Relaxed crystal structures

VNi (I41/amd), relaxed in r2SCAN:
{"group": "I4_1/amd", "origin": 1, "cell": {"a": 3.615, "c": 7.367}, "sites": [["V", "4a", 0, 0, 0], ["Ni", "4b", 0, 0, 0.5]]}
